Relaxed point defects in TiGe2O6 (C2/c)

Each is one defect in a periodic cell, named by the atoms that it adds and removes. Nearby atoms may have rearranged, and its site needn't be the most stable one. Unless it was free, the lattice is the bulk crystal's, which may come from another functional.

One interstitial He atom (Ge12HeO36Ti6), relaxed in r2SCAN with the lattice free:
55
Lattice="0.0002 -8.9245 -0.0002 8.0748 0 5.2421 -14.9353 -13.3863 -0.0104" pbc="T T T"
O -11.401 -13.187 0.244
O -6.434 -8.736 0.248
O -1.456 -4.35 0.217
O -9.144 -9.518 0.625
O -4.173 -5.058 0.637
O 0.831 -0.566 0.621
Ge -12.462 -14.135 1.234
Ge -7.495 -9.689 1.235
O 0.929 -6.871 1.249
Ge -2.525 -5.235 1.248
Ti -10.458 -16.928 1.289
O -11.875 -15.779 1.317
O -9.032 -15.791 1.268
Ge -8.437 -14.151 1.344
Ti -5.475 -12.467 1.291
O -6.901 -11.329 1.313
O -4.058 -11.317 1.266
Ge -3.471 -9.673 1.346
Ti -0.5 -8.003 1.296
O -1.927 -6.87 1.344
Ge 1.528 -5.236 1.342
He -0.504 -2.46 1.295
O -11.76 -18.446 1.943
O -6.789 -13.981 1.955
O -1.83 -9.489 1.971
O -9.497 -13.195 2.329
O -4.53 -8.719 2.333
O 0.461 -4.343 2.37
O -7.374 -18.034 2.859
O -2.395 -13.54 2.86
O 2.585 -9.105 2.875
O -5.107 -12.775 3.249
O -0.121 -8.323 3.251
O 4.849 -3.855 3.257
Ge -8.434 -17.088 3.851
O -7.826 -15.452 3.948
O -4.988 -15.425 3.881
Ti -6.416 -14.289 3.908
Ge -3.459 -12.604 3.861
O -2.872 -10.962 3.944
O -0.034 -10.991 3.875
Ti -1.443 -9.827 3.915
Ge 1.526 -8.153 3.865
O 2.122 -6.514 3.944
O 4.953 -6.516 3.889
Ti 3.538 -5.367 3.916
Ge -4.399 -17.067 3.96
Ge 0.576 -12.626 3.969
Ge 5.552 -8.154 3.966
O -7.737 -21.708 4.572
O -2.751 -17.236 4.573
O 2.229 -12.779 4.576
O -5.46 -18.007 4.959
O -0.482 -13.576 4.961
O 4.494 -9.109 4.955
